Relaxed structures: P-3m1 HfS2(0001) on F-43m ZnS(111)A

4 cells of HfS2(0001) on 4 of ZnS(111)A, with [2-1-10] along [10-1]; the film is strained by +4.6% and +4.6% in the plane and −3.0% along its normal. The learned potential PET-MAD placed the film on the substrate, for up to three pairs of terminations. DFT then relaxed up to 6 Å on each side of the interface, with the rest of the substrate held and the rest of the film rigid, and the same atoms of each slab alone.

The interface (16 Hf, 64 S and 32 Zn atoms), relaxed in r2SCAN+rVV10:
112
Lattice="7.595 0 0 -3.7975 6.5775 0 0 0 60.48" pbc="T T F"
Zn -0.002 6.574 7.512
S 3.798 4.388 8.245
S 1.969 1.057 8.329
S 5.622 1.058 8.322
S 0.003 4.468 8.342
Zn -0.002 2.191 8.913
Zn 3.796 2.352 9.225
Zn -2.036 5.405 9.23
Zn 2.04 5.409 9.228
S 0 2.194 11.32
S 3.797 2.2 11.523
S -1.904 5.479 11.529
S 1.905 5.481 11.525
Zn 0.001 0.033 12.239
Zn 3.798 0.003 12.246
Zn -1.873 3.274 12.238
Zn 1.873 3.276 12.237
S 0 0 14.565
S 3.798 0 14.565
S -1.899 3.289 14.565
S 1.899 3.289 14.565
Zn 1.899 1.096 15.34
Zn 5.696 1.096 15.34
Zn 0 4.385 15.34
Zn 3.797 4.385 15.34
S 1.899 1.096 17.665
S 5.696 1.096 17.665
S 0 4.385 17.665
S 3.797 4.385 17.665
Zn 0 2.192 18.44
Zn 3.797 2.192 18.44
Zn -1.899 5.481 18.44
Zn 1.899 5.481 18.44
S 0 2.192 20.766
S 3.797 2.192 20.766
S -1.899 5.481 20.766
S 1.899 5.481 20.766
Zn 0 0 21.541
Zn 3.798 0 21.541
Zn -1.899 3.289 21.541
Zn 1.899 3.289 21.541
S 0 0 23.866
S 3.798 0 23.866
S -1.899 3.289 23.866
S 1.899 3.289 23.866
Zn 1.899 1.096 24.642
Zn 5.696 1.096 24.642
Zn 0 4.385 24.642
Zn 3.797 4.385 24.642
S 1.892 1.086 26.96
S 5.698 1.087 26.96
S -0.002 4.378 26.975
S 3.795 4.383 26.96
Zn 3.795 2.185 27.692
Zn -0.002 2.175 27.782
Zn -1.909 5.478 27.783
Zn 1.905 5.478 27.782
S -0.004 2.029 30.095
S 3.793 2.182 30.054
S -2.038 5.548 30.096
S 2.027 5.547 30.096
Zn -1.797 3.34 30.356
Zn 1.791 3.338 30.359
Zn -0.005 6.442 30.356
S 1.882 3.283 33.106
S 5.693 3.283 33.108
S -0.01 6.56 33.108
S 3.787 6.568 33.118
Hf 1.871 1.076 34.474
Hf 5.705 1.077 34.474
Hf -0.01 4.377 34.496
Hf 3.787 4.394 34.474
S -0.009 2.186 35.841
S 3.788 2.182 35.814
S -1.905 5.469 35.842
S 1.886 5.468 35.841
S 1.883 3.275 38.858
S 5.68 3.275 38.858
S -0.016 6.563 38.858
S 3.782 6.563 38.858
Hf 1.883 1.083 40.214
Hf 5.68 1.083 40.214
Hf -0.016 4.371 40.214
Hf 3.781 4.371 40.214
S -0.016 2.178 41.571
S 3.782 2.178 41.571
S -1.914 5.467 41.571
S 1.883 5.467 41.571
S 1.883 3.275 44.566
S 5.68 3.275 44.566
S -0.016 6.563 44.566
S 3.782 6.563 44.566
Hf 1.883 1.083 45.923
Hf 5.68 1.083 45.923
Hf -0.016 4.371 45.923
Hf 3.781 4.371 45.923
S -0.016 2.178 47.28
S 3.782 2.178 47.28
S -1.914 5.467 47.28
S 1.883 5.467 47.28
S 1.881 3.267 50.288
S 5.678 3.267 50.288
S -0.018 6.556 50.288
S 3.779 6.556 50.288
Hf 1.877 1.068 51.641
Hf 5.675 1.068 51.641
Hf -0.022 4.357 51.641
Hf 3.776 4.357 51.641
S -0.017 2.17 52.994
S 3.781 2.17 52.994
S -1.915 5.458 52.994
S 1.882 5.458 52.994

The strained slab of P-3m1 HfS2(0001) alone (16 Hf and 32 S atoms), relaxed in r2SCAN+rVV10:
48
Lattice="7.595 0 0 -3.7975 6.5775 0 0 0 33.6" pbc="T T F"
S 1.87 3.269 6.876
S 5.668 3.269 6.876
S -0.029 6.558 6.876
S 3.769 6.558 6.876
Hf 1.87 1.076 8.23
Hf 5.668 1.076 8.23
Hf -0.029 4.365 8.23
Hf 3.769 4.365 8.23
S -0.028 2.172 9.584
S 3.769 2.172 9.584
S -1.927 5.46 9.584
S 1.87 5.46 9.584
S 1.871 3.268 12.587
S 5.669 3.268 12.587
S -0.027 6.557 12.587
S 3.77 6.557 12.587
Hf 1.871 1.076 13.944
Hf 5.668 1.076 13.944
Hf -0.028 4.365 13.944
Hf 3.77 4.365 13.944
S -0.027 2.172 15.3
S 3.77 2.172 15.3
S -1.926 5.461 15.3
S 1.871 5.461 15.3
S 1.871 3.268 18.295
S 5.669 3.268 18.295
S -0.027 6.557 18.295
S 3.77 6.557 18.295
Hf 1.871 1.076 19.652
Hf 5.668 1.076 19.652
Hf -0.028 4.365 19.652
Hf 3.77 4.365 19.652
S -0.027 2.172 21.009
S 3.77 2.172 21.009
S -1.926 5.461 21.009
S 1.871 5.461 21.009
S 1.869 3.261 24.017
S 5.666 3.261 24.017
S -0.03 6.549 24.017
S 3.768 6.549 24.017
Hf 1.865 1.062 25.37
Hf 5.663 1.062 25.37
Hf -0.033 4.351 25.37
Hf 3.764 4.351 25.37
S -0.028 2.163 26.724
S 3.769 2.163 26.724
S -1.927 5.452 26.724
S 1.871 5.452 26.724

The interface (16 Hf, 64 S and 32 Zn atoms), relaxed in r2SCAN+rVV10:
112
Lattice="7.595 0 0 -3.7975 6.5775 0 0 0 60.48" pbc="T T F"
S 1.9 1.062 7.67
S -0.032 4.409 7.672
S 3.834 4.409 7.671
Zn -1.897 5.488 8.545
Zn 0.385 2.419 8.604
Zn 3.415 2.419 8.601
Zn 1.9 5.043 8.602
S -0.017 2.185 10.868
S 3.81 2.186 10.866
S -1.898 5.483 10.89
S 1.898 5.5 10.866
Zn -1.901 3.311 11.646
Zn -3.78 6.568 11.647
Zn -0.018 6.57 11.646
Zn 1.896 3.291 11.658
S 0 0 13.975
S 3.798 0 13.975
S -1.899 3.289 13.975
S 1.899 3.289 13.975
Zn 1.899 1.096 14.75
Zn 5.696 1.096 14.75
Zn 0 4.385 14.75
Zn 3.797 4.385 14.75
S 1.899 1.096 17.076
S 5.696 1.096 17.076
S 0 4.385 17.076
S 3.797 4.385 17.076
Zn 0 2.192 17.851
Zn 3.797 2.192 17.851
Zn -1.899 5.481 17.851
Zn 1.899 5.481 17.851
S 0 2.192 20.176
S 3.797 2.192 20.176
S -1.899 5.481 20.176
S 1.899 5.481 20.176
Zn 0 0 20.952
Zn 3.798 0 20.952
Zn -1.899 3.289 20.952
Zn 1.899 3.289 20.952
S 0 0 23.277
S 3.798 0 23.277
S -1.899 3.289 23.277
S 1.899 3.289 23.277
Zn 1.899 1.096 24.052
Zn 5.696 1.096 24.052
Zn 0 4.385 24.052
Zn 3.797 4.385 24.052
S 5.674 1.026 26.351
S 1.917 1.083 26.388
S 0.048 4.435 26.351
S 3.82 4.369 26.413
Zn -0.041 2.213 26.936
Zn 3.836 2.171 27.18
Zn -1.863 5.454 27.18
Zn 1.942 5.453 27.281
S -0.145 2.271 29.192
S 3.881 2.151 29.521
S -1.824 5.423 29.521
S 1.98 5.43 29.663
Zn 0.111 0.12 30.144
Zn 1.846 3.125 30.144
Zn -1.869 3.267 30.378
Zn 0.029 6.556 30.37
S 1.293 1.441 31.642
S -1.791 3.221 32.879
S 0.146 6.487 32.858
S 2.108 3.58 33.204
S 3.645 6.243 33.204
Hf 1.852 1.117 33.974
Hf 5.734 1.083 34.375
Hf 0.025 4.35 34.376
Hf 3.722 4.423 34.867
S 0.059 2.153 35.614
S 3.792 2.032 35.671
S -1.768 5.557 35.671
S 1.785 5.541 35.932
S -1.895 3.283 38.783
S 1.902 3.283 38.783
S -3.794 6.571 38.783
S 0.004 6.571 38.783
Hf 1.902 1.091 40.14
Hf 5.699 1.091 40.14
Hf 0.003 4.38 40.14
Hf 3.8 4.38 40.14
S 0.004 2.186 41.497
S 3.801 2.186 41.497
S -1.895 5.475 41.497
S 1.902 5.475 41.497
S -1.895 3.283 44.492
S 1.902 3.283 44.492
S -3.794 6.571 44.492
S 0.004 6.571 44.492
Hf 1.902 1.091 45.849
Hf 5.699 1.091 45.849
Hf 0.003 4.38 45.849
Hf 3.8 4.38 45.849
S 0.004 2.186 47.205
S 3.801 2.186 47.205
S -1.895 5.475 47.205
S 1.902 5.475 47.205
S 1.9 3.275 50.213
S 5.697 3.275 50.213
S 0.001 6.564 50.213
S 3.799 6.564 50.213
Hf 1.896 1.077 51.566
Hf 5.694 1.077 51.566
Hf -0.002 4.365 51.566
Hf 3.795 4.365 51.566
S 0.003 2.178 52.92
S 3.8 2.178 52.92
S -1.896 5.466 52.92
S 1.902 5.466 52.92
